Relaxed structures: P63mc ZnO(10-10) on Pna21 ZnGeN2(100)

2 cells of ZnO(10-10) on 1 of ZnGeN2(100), with [0001] along [001]; the film is strained by −0.4% and −0.7% in the plane and +0.7% along its normal. The learned potential PET-MAD placed the film on the substrate, for up to three pairs of terminations. DFT then relaxed up to 6 Å on each side of the interface, with the rest of the substrate held and the rest of the film rigid, and the same atoms of each slab alone.

The strained slab of P63mc ZnO(10-10) alone (32 O and 32 Zn atoms), relaxed in r2SCAN+rVV10:
64
Lattice="5.1819 0 0 0 6.4198 0 0 0 34.56" pbc="T T F"
O 0.519 0.821 6.97
O 0.519 4.031 6.971
Zn 2.326 0.823 7.303
Zn 2.326 4.033 7.302
Zn 5.101 2.426 7.802
Zn 5.1 5.636 7.802
O 3.14 2.428 7.932
O 3.14 5.638 7.932
O 0.539 2.423 9.752
Zn 2.497 2.424 9.831
O 0.54 5.633 9.752
Zn 2.497 5.633 9.831
O 3.144 0.819 10.725
Zn 5.121 0.817 10.695
O 3.143 4.029 10.726
Zn 5.121 4.027 10.695
O 0.535 0.818 12.58
Zn 2.511 0.814 12.577
O 0.535 4.028 12.58
Zn 2.511 4.024 12.577
O 3.127 2.422 13.529
Zn 5.103 2.42 13.531
O 3.127 5.632 13.529
Zn 5.103 5.63 13.531
O 0.535 2.423 15.397
Zn 2.511 2.419 15.395
O 0.535 5.633 15.397
Zn 2.511 5.628 15.395
O 3.127 0.817 16.346
Zn 5.103 0.815 16.349
O 3.127 4.027 16.346
Zn 5.103 4.025 16.349
O 0.535 0.818 18.214
Zn 2.511 0.814 18.212
O 0.535 4.028 18.214
Zn 2.511 4.024 18.212
O 3.127 2.422 19.164
Zn 5.103 2.42 19.166
O 3.127 5.632 19.164
Zn 5.103 5.63 19.166
O 0.535 2.423 21.032
Zn 2.511 2.419 21.029
O 0.535 5.633 21.032
Zn 2.511 5.628 21.029
O 3.127 0.817 21.981
Zn 5.103 0.815 21.983
O 3.127 4.027 21.981
Zn 5.103 4.025 21.983
O 0.555 0.82 23.835
O 0.555 4.03 23.835
Zn 2.532 0.817 23.866
Zn 2.532 4.027 23.866
Zn 5.091 2.425 24.73
Zn 5.091 5.634 24.73
O 3.133 2.423 24.807
O 3.133 5.633 24.807
O 0.551 2.428 26.629
O 0.551 5.638 26.629
Zn 2.511 2.426 26.758
Zn 2.511 5.636 26.758
Zn 4.918 0.823 27.258
Zn 4.918 4.033 27.258
O 3.111 0.821 27.59
O 3.111 4.031 27.59
